Relaxed structures from a DFT study of hexafluorobutadiene adsorbed on Si(100)-(2×1), with one OH and one H on each dimer, and every OH on the same side of the row

They can include metastable forms and reference structures, such as a clean host or a free molecule. Learned potentials proposed many of the starting structures, and made any amorphous part.

A slab (C4F6H24O4Si56), relaxed in r2SCAN+rVV10 with the first 32 atoms held:
94
Lattice="10.8715 0 0 0 10.8715 0 0 0 32" pbc="T T F"
H 0.806 0.806 5.006
H 6.239 0.804 5
H 1.912 1.912 5.006
H 7.35 1.914 5
H 3.524 3.524 5.006
H 8.957 3.522 5
H 4.63 4.63 5.006
H 10.068 4.632 5
H 0.804 6.239 5
H 6.242 6.242 5.006
H 7.348 7.348 5.006
H 1.914 7.35 5
H 3.522 8.957 5
H 8.959 8.959 5.006
H 4.632 10.068 5
H 10.066 10.066 5.006
Si 0 0 5.928
Si 5.436 0 5.928
Si 2.718 2.718 5.928
Si 8.154 2.718 5.928
Si 0 5.436 5.928
Si 5.436 5.436 5.928
Si 2.718 8.154 5.928
Si 8.154 8.154 5.928
Si 4.077 1.359 7.287
Si 9.513 1.359 7.287
Si 1.359 4.077 7.287
Si 6.795 4.077 7.287
Si 4.077 6.795 7.287
Si 9.513 6.795 7.287
Si 1.359 9.513 7.287
Si 6.795 9.513 7.287
Si 8.131 0.022 8.644
Si 5.453 2.691 8.644
Si 10.85 2.742 8.645
Si 8.184 5.416 8.642
Si 2.694 5.457 8.643
Si 0.018 8.127 8.644
Si 5.414 8.178 8.643
Si 2.741 10.858 8.645
Si 1.363 1.369 9.928
Si 4.065 4.066 9.922
Si 6.807 6.802 9.914
Si 9.504 9.506 9.923
Si 6.793 1.356 10.08
Si 9.519 4.082 10.083
Si 1.352 6.786 10.08
Si 4.081 9.522 10.076
Si 5.468 5.407 11.203
Si 0.019 10.849 11.222
Si 2.707 2.727 11.276
Si 8.15 8.153 11.263
Si 5.441 -0.001 11.489
Si 8.16 2.714 11.467
Si 0.007 5.428 11.501
Si 2.719 8.153 11.452
Si 4.165 6.707 12.637
Si 9.592 1.269 12.681
Si 4.01 1.429 12.736
Si 6.734 4.138 12.723
Si 9.445 6.863 12.739
Si 1.298 9.568 12.721
Si 1.418 4.007 12.799
Si 6.858 9.443 12.765
Si 2.226 0.481 13.94
Si 4.933 3.23 13.938
Si 3.246 4.981 13.94
Si 7.648 5.934 13.942
Si 5.904 7.614 13.928
Si 10.375 8.658 13.944
Si 0.48 2.158 13.963
Si 8.67 10.382 13.952
H 2.587 0.091 15.335
H 5.322 2.843 15.328
H 7.999 5.565 15.348
H 10.749 8.296 15.345
O 5.256 7.894 15.444
O 10.736 2.398 15.494
O 2.868 5.572 15.452
O 8.224 10.849 15.484
H 3.443 6.297 15.731
H 8.788 0.654 15.877
H 5.782 8.417 16.056
H 0.499 2.644 16.175
F 2.478 2.248 17.141
F 5.34 5.007 17.142
F 1.125 4.504 17.512
C 3.084 3.287 17.78
C 5.461 3.921 17.866
C 2.354 4.387 17.948
C 4.453 3.099 18.16
F 6.686 3.748 18.29
F 2.778 5.472 18.541
F 4.735 1.989 18.875

A slab (C4F6H24O4Si56), relaxed in r2SCAN+rVV10 with the first 32 atoms held:
94
Lattice="10.8715 0 0 0 10.8715 0 0 0 32" pbc="T T F"
H 0.806 0.806 5.006
H 6.239 0.804 5
H 1.912 1.912 5.006
H 7.35 1.914 5
H 3.524 3.524 5.006
H 8.957 3.522 5
H 4.63 4.63 5.006
H 10.068 4.632 5
H 0.804 6.239 5
H 6.242 6.242 5.006
H 7.348 7.348 5.006
H 1.914 7.35 5
H 3.522 8.957 5
H 8.959 8.959 5.006
H 4.632 10.068 5
H 10.066 10.066 5.006
Si 0 0 5.928
Si 5.436 0 5.928
Si 2.718 2.718 5.928
Si 8.154 2.718 5.928
Si 0 5.436 5.928
Si 5.436 5.436 5.928
Si 2.718 8.154 5.928
Si 8.154 8.154 5.928
Si 4.077 1.359 7.287
Si 9.513 1.359 7.287
Si 1.359 4.077 7.287
Si 6.795 4.077 7.287
Si 4.077 6.795 7.287
Si 9.513 6.795 7.287
Si 1.359 9.513 7.287
Si 6.795 9.513 7.287
Si 8.133 0.024 8.643
Si 5.46 2.703 8.644
Si 10.849 2.739 8.645
Si 8.171 5.41 8.644
Si 2.697 5.459 8.645
Si 0.03 8.133 8.642
Si 5.413 8.175 8.645
Si 2.736 10.845 8.643
Si 1.353 1.351 9.922
Si 4.083 4.087 9.927
Si 6.785 6.785 9.925
Si 9.523 9.518 9.916
Si 6.799 1.366 10.076
Si 9.51 4.075 10.08
Si 1.367 6.799 10.082
Si 4.073 9.508 10.081
Si 2.739 2.695 11.221
Si 8.185 8.127 11.211
Si 5.43 5.44 11.275
Si -0.001 10.869 11.26
Si 5.439 0.001 11.459
Si 8.157 2.716 11.489
Si 0.008 5.432 11.465
Si 2.726 8.149 11.497
Si 4.02 1.421 12.726
Si 1.441 3.988 12.677
Si 6.728 4.143 12.742
Si 9.457 6.854 12.724
Si 6.882 9.425 12.653
Si 1.294 9.58 12.738
Si 9.577 1.288 12.758
Si 4.142 6.73 12.789
Si 2.217 0.511 13.935
Si 0.513 2.232 13.946
Si 7.663 5.939 13.941
Si 5.979 7.677 13.94
Si 10.371 8.651 13.943
Si 8.63 10.335 13.93
Si 4.931 3.216 13.95
Si 3.189 4.901 13.958
H 2.587 0.154 15.338
H 8.032 5.588 15.346
H 10.723 8.286 15.349
H 5.29 2.837 15.352
O 0.057 2.683 15.48
O 2.581 5.175 15.481
O 5.619 8.21 15.478
O 8 10.628 15.451
H 6.178 8.94 15.775
H 0.614 3.353 15.891
H 2.876 5.96 15.953
H 8.539 0.278 16.053
F 2.683 7.899 16.588
C 3.465 8.461 17.549
F 5.498 10.525 17.455
C 4.242 10.784 17.734
F 4.569 6.43 17.772
C 3.28 9.862 17.779
F 4.05 1.18 17.99
F 2.02 10.279 18.027
C 4.371 7.676 18.123
F 5.188 8.06 19.071

A slab (C4F6H24O4Si56), relaxed in r2SCAN+rVV10 with the first 32 atoms held:
94
Lattice="10.8715 0 0 0 10.8715 0 0 0 32" pbc="T T F"
H 0.806 0.806 5.006
H 6.239 0.804 5
H 1.912 1.912 5.006
H 7.35 1.914 5
H 3.524 3.524 5.006
H 8.957 3.522 5
H 4.63 4.63 5.006
H 10.068 4.632 5
H 0.804 6.239 5
H 6.242 6.242 5.006
H 7.348 7.348 5.006
H 1.914 7.35 5
H 3.522 8.957 5
H 8.959 8.959 5.006
H 4.632 10.068 5
H 10.066 10.066 5.006
Si 0 0 5.928
Si 5.436 0 5.928
Si 2.718 2.718 5.928
Si 8.154 2.718 5.928
Si 0 5.436 5.928
Si 5.436 5.436 5.928
Si 2.718 8.154 5.928
Si 8.154 8.154 5.928
Si 4.077 1.359 7.287
Si 9.513 1.359 7.287
Si 1.359 4.077 7.287
Si 6.795 4.077 7.287
Si 4.077 6.795 7.287
Si 9.513 6.795 7.287
Si 1.359 9.513 7.287
Si 6.795 9.513 7.287
Si 8.131 0.025 8.643
Si 5.457 2.701 8.644
Si 10.848 2.74 8.643
Si 8.172 5.413 8.644
Si 2.696 5.46 8.645
Si 0.025 8.134 8.643
Si 5.412 8.175 8.644
Si 2.738 10.847 8.644
Si 1.353 1.355 9.919
Si 4.079 4.083 9.926
Si 6.787 6.791 9.925
Si 9.515 9.517 9.919
Si 6.795 1.364 10.078
Si 9.511 4.077 10.078
Si 1.364 6.8 10.081
Si 4.074 9.508 10.081
Si 2.728 2.702 11.228
Si 8.169 8.14 11.226
Si 5.435 5.436 11.262
Si 0.004 10.865 11.25
Si 8.157 2.717 11.481
Si 0.004 5.436 11.469
Si 2.725 8.148 11.493
Si 5.438 10.867 11.467
Si 9.578 1.283 12.736
Si 4.01 1.417 12.72
Si 1.431 3.993 12.698
Si 6.734 4.146 12.737
Si 9.451 6.861 12.722
Si 6.869 9.428 12.692
Si 1.294 9.581 12.737
Si 4.142 6.718 12.765
Si 2.215 0.51 13.945
Si 0.497 2.222 13.944
Si 4.937 3.207 13.928
Si 7.657 5.949 13.94
Si 10.368 8.655 13.941
Si 8.637 10.35 13.938
Si 3.2 4.898 13.955
Si 5.944 7.666 13.957
H 2.587 0.151 15.348
H 5.308 2.803 15.32
H 8.055 5.59 15.334
H 10.723 8.286 15.345
O 10.86 2.656 15.471
O 2.614 5.203 15.484
O 5.476 8.131 15.482
O 8.069 10.7 15.467
H 0.549 3.298 15.921
H 6.048 8.777 15.909
H 8.61 0.421 15.997
H 3.249 5.574 16.106
F 5.369 5.333 16.788
F 7.973 2.362 17.227
C 5.94 4.397 17.586
C 8.256 3.567 17.665
F 3.888 3.311 17.76
C 7.349 4.532 17.819
F 9.519 3.701 17.971
C 5.153 3.437 18.069
F 7.779 5.742 18.229
F 5.561 2.494 18.882

A slab (C4F6H24O4Si56), relaxed in r2SCAN+rVV10 with the first 32 atoms held:
94
Lattice="10.8715 0 0 0 10.8715 0 0 0 32" pbc="T T F"
H 0.806 0.806 5.006
H 6.239 0.804 5
H 1.912 1.912 5.006
H 7.35 1.914 5
H 3.524 3.524 5.006
H 8.957 3.522 5
H 4.63 4.63 5.006
H 10.068 4.632 5
H 0.804 6.239 5
H 6.242 6.242 5.006
H 7.348 7.348 5.006
H 1.914 7.35 5
H 3.522 8.957 5
H 8.959 8.959 5.006
H 4.632 10.068 5
H 10.066 10.066 5.006
Si 0 0 5.928
Si 5.436 0 5.928
Si 2.718 2.718 5.928
Si 8.154 2.718 5.928
Si 0 5.436 5.928
Si 5.436 5.436 5.928
Si 2.718 8.154 5.928
Si 8.154 8.154 5.928
Si 4.077 1.359 7.287
Si 9.513 1.359 7.287
Si 1.359 4.077 7.287
Si 6.795 4.077 7.287
Si 4.077 6.795 7.287
Si 9.513 6.795 7.287
Si 1.359 9.513 7.287
Si 6.795 9.513 7.287
Si 8.132 0.024 8.642
Si 5.458 2.702 8.644
Si 10.848 2.74 8.644
Si 8.172 5.412 8.645
Si 2.696 5.46 8.643
Si 0.026 8.133 8.643
Si 5.413 8.175 8.644
Si 2.737 10.847 8.644
Si 1.353 1.354 9.922
Si 4.08 4.087 9.924
Si 6.786 6.788 9.926
Si 9.516 9.516 9.917
Si 6.799 1.364 10.076
Si 9.511 4.076 10.081
Si 1.364 6.798 10.081
Si 4.074 9.508 10.08
Si 2.732 2.704 11.224
Si 8.175 8.133 11.223
Si 5.432 5.436 11.268
Si 10.87 10.866 11.252
Si 8.157 2.716 11.485
Si 0.006 5.434 11.47
Si 2.726 8.146 11.491
Si 5.442 10.87 11.461
Si 9.577 1.284 12.747
Si 4.021 1.425 12.714
Si 1.434 3.991 12.693
Si 6.73 4.143 12.739
Si 9.454 6.858 12.727
Si 6.875 9.428 12.679
Si 1.292 9.575 12.729
Si 4.14 6.722 12.775
Si 2.22 0.51 13.911
Si 0.507 2.219 13.945
Si 4.937 3.211 13.946
Si 7.66 5.939 13.943
Si 5.961 7.665 13.947
Si 10.371 8.655 13.943
Si 8.634 10.343 13.94
Si 3.197 4.896 13.957
H 2.61 0.145 15.302
H 5.291 2.83 15.348
H 8.029 5.582 15.347
H 10.727 8.288 15.348
O 0.034 2.631 15.485
O 2.593 5.185 15.482
O 5.54 8.145 15.488
O 8.032 10.658 15.463
H 0.606 3.26 15.937
H 6.12 8.814 15.87
H 8.56 0.353 16.034
H 3.154 5.663 16.101
F 2.698 8.554 16.339
C 3.439 8.38 17.401
F 2.415 1.776 17.528
F 3.624 7.105 17.664
C 2.542 0.501 17.801
F 4.831 0.655 17.894
F 1.383 10.764 17.866
C 3.717 10.765 17.959
C 3.922 9.359 18.164
F 4.709 9.012 19.206

A slab (C4F6H24O4Si56), relaxed in r2SCAN+rVV10 with the first 32 atoms held:
94
Lattice="10.8715 0 0 0 10.8715 0 0 0 32" pbc="T T F"
H 0.806 0.806 5.006
H 6.239 0.804 5
H 1.912 1.912 5.006
H 7.35 1.914 5
H 3.524 3.524 5.006
H 8.957 3.522 5
H 4.63 4.63 5.006
H 10.068 4.632 5
H 0.804 6.239 5
H 6.242 6.242 5.006
H 7.348 7.348 5.006
H 1.914 7.35 5
H 3.522 8.957 5
H 8.959 8.959 5.006
H 4.632 10.068 5
H 10.066 10.066 5.006
Si 0 0 5.928
Si 5.436 0 5.928
Si 2.718 2.718 5.928
Si 8.154 2.718 5.928
Si 0 5.436 5.928
Si 5.436 5.436 5.928
Si 2.718 8.154 5.928
Si 8.154 8.154 5.928
Si 4.077 1.359 7.287
Si 9.513 1.359 7.287
Si 1.359 4.077 7.287
Si 6.795 4.077 7.287
Si 4.077 6.795 7.287
Si 9.513 6.795 7.287
Si 1.359 9.513 7.287
Si 6.795 9.513 7.287
Si 2.733 -0.001 8.636
Si 8.124 0.029 8.644
Si 5.455 2.699 8.65
Si 10.868 2.735 8.646
Si 8.168 5.418 8.644
Si 2.693 5.456 8.648
Si 0.018 8.131 8.641
Si 5.427 8.15 8.641
Si 4.071 4.077 9.937
Si 9.502 9.511 9.912
Si 1.387 1.383 9.962
Si 9.522 4.081 10.049
Si 6.781 6.763 9.963
Si 4.081 9.515 10.015
Si 6.795 1.372 10.089
Si 1.347 6.787 10.077
Si 10.869 0 11.22
Si 8.159 8.141 11.244
Si 2.75 2.749 11.323
Si 5.411 5.393 11.307
Si 2.717 8.191 11.406
Si 5.421 10.839 11.433
Si 8.178 2.753 11.46
Si 10.852 5.423 11.478
Si 9.584 1.292 12.701
Si 4.015 1.357 12.739
Si 4.14 6.816 12.676
Si 9.431 6.854 12.74
Si 6.874 9.455 12.707
Si 1.275 9.564 12.681
Si 1.387 4.012 12.777
Si 6.755 4.135 12.783
H 6.784 1.364 13.833
Si 2.199 0.446 13.924
Si 5.918 7.7 13.948
Si 10.371 8.652 13.923
Si 8.672 10.368 13.93
Si 0.492 2.159 13.971
Si 5.709 2.392 13.985
Si 2.805 5.434 13.998
Si 7.628 5.974 13.979
F 3.884 4.572 14.834
O 1.858 6.247 15.063
H 2.524 0.003 15.311
H 10.738 8.334 15.335
H 8.002 5.649 15.387
O 10.82 2.421 15.523
H 2.251 6.989 15.533
O 5.357 8.138 15.453
O 8.222 10.737 15.494
H 8.816 0.475 15.946
C 5.495 2.411 15.864
H 5.918 8.733 15.96
F 7.761 2.951 16.088
H 0.613 2.708 16.157
F 3.119 2.498 16.269
C 4.312 1.901 16.529
C 6.584 2.645 16.595
C 4.261 0.84 17.332
F 5.307 0.103 17.645
F 3.165 0.399 17.91
F 6.682 2.573 17.904
